Relaxed crystal structures

Pa (Fm-3m), relaxed in r2SCAN:
{"group": "Fm-3m", "cell": {"a": 4.649}, "sites": [["Pa", "4a", 0, 0, 0]]}

Pa (I4/mmm), relaxed in r2SCAN:
{"group": "I4/mmm", "cell": {"a": 3.927, "c": 3.175}, "sites": [["Pa", "2a", 0, 0, 0]]}

PaIr (Cmcm), relaxed in r2SCAN:
{"group": "Cmcm", "cell": {"a": 3.804, "b": 11.113, "c": 4.08}, "sites": [["Pa", "4c", 0, 0.1376, 0.25], ["Ir", "4c", 0, 0.3996, 0.25]]}

LaPaIr2 (Pmmn), relaxed in r2SCAN:
{"group": "Pmmn", "origin": 2, "cell": {"a": 3.836, "b": 4.27, "c": 11.121}, "sites": [["Pa", "2a", 0.25, 0.25, 0.112], ["Ir", "2a", 0.25, 0.25, 0.8661], ["La", "2b", 0.25, 0.75, 0.3832], ["Ir", "2b", 0.25, 0.75, 0.6863]]}

BaPaIr2 (Pmmn), relaxed in r2SCAN:
{"group": "Pmmn", "origin": 2, "cell": {"a": 3.959, "b": 4.478, "c": 11.628}, "sites": [["Pa", "2a", 0.25, 0.25, 0.0993], ["Ir", "2a", 0.25, 0.25, 0.8781], ["Ba", "2b", 0.25, 0.75, 0.373], ["Ir", "2b", 0.25, 0.75, 0.7363]]}

BaPaRhIr (Pmmn), relaxed in r2SCAN:
{"group": "Pmmn", "origin": 2, "cell": {"a": 3.923, "b": 4.372, "c": 12.369}, "sites": [["Pa", "2a", 0.25, 0.25, 0.0956], ["Ir", "2a", 0.25, 0.25, 0.8843], ["Ba", "2b", 0.25, 0.75, 0.3603], ["Rh", "2b", 0.25, 0.75, 0.7491]]}

BaPa2Ir3 (Cmcm), relaxed in r2SCAN:
{"group": "Cmcm", "cell": {"a": 3.867, "b": 38.178, "c": 4.243}, "sites": [["Pa", "4c", 0, 0.0385, 0.25], ["Pa", "4c", 0, 0.3973, 0.25], ["Ba", "4c", 0, 0.6932, 0.25], ["Ir", "4c", 0, 0.4725, 0.25], ["Ir", "4c", 0, 0.1081, 0.25], ["Ir", "4c", 0, 0.8465, 0.25]]}

SrPa2Ir3 (Cmcm), relaxed in r2SCAN:
{"group": "Cmcm", "cell": {"a": 3.846, "b": 33.199, "c": 4.324}, "sites": [["Pa", "4c", 0, 0.0438, 0.25], ["Pa", "4c", 0, 0.3832, 0.25], ["Sr", "4c", 0, 0.7103, 0.25], ["Ir", "4c", 0, 0.4688, 0.25], ["Ir", "4c", 0, 0.1231, 0.25], ["Ir", "4c", 0, 0.8238, 0.25]]}

BaSrPa2Ir4 (P21/m), relaxed in r2SCAN:
{"group": "P2_1/m", "cell": {"a": 7.842, "b": 4.528, "c": 11.112, "beta": 90.19}, "sites": [["Pa", "2e", 0.8748, 0.25, 0.1029], ["Pa", "2e", 0.3763, 0.25, 0.1045], ["Ir", "2e", 0.8754, 0.25, 0.8726], ["Ir", "2e", 0.3734, 0.25, 0.8731], ["Ir", "2e", 0.1301, 0.25, 0.2755], ["Ir", "2e", 0.6229, 0.25, 0.2779], ["Ba", "2e", 0.1263, 0.25, 0.6149], ["Sr", "2e", 0.6205, 0.25, 0.6249]]}

BaPaOsIr (Pmmn), relaxed in r2SCAN:
{"group": "Pmmn", "origin": 2, "cell": {"a": 4.087, "b": 4.467, "c": 11.394}, "sites": [["Pa", "2a", 0.25, 0.25, 0.0883], ["Os", "2a", 0.25, 0.25, 0.8744], ["Ba", "2b", 0.25, 0.75, 0.3727], ["Ir", "2b", 0.25, 0.75, 0.7434]]}

BaPaRhIr (P21/m), relaxed in r2SCAN:
{"group": "P2_1/m", "cell": {"a": 5.716, "b": 4.436, "c": 8.255, "beta": 107.04}, "sites": [["Ba", "2e", 0.2309, 0.25, 0.4275], ["Pa", "2e", 0.2162, 0.25, 0.9358], ["Rh", "2e", 0.6478, 0.25, 0.2062], ["Ir", "2e", 0.7153, 0.25, 0.8568]]}
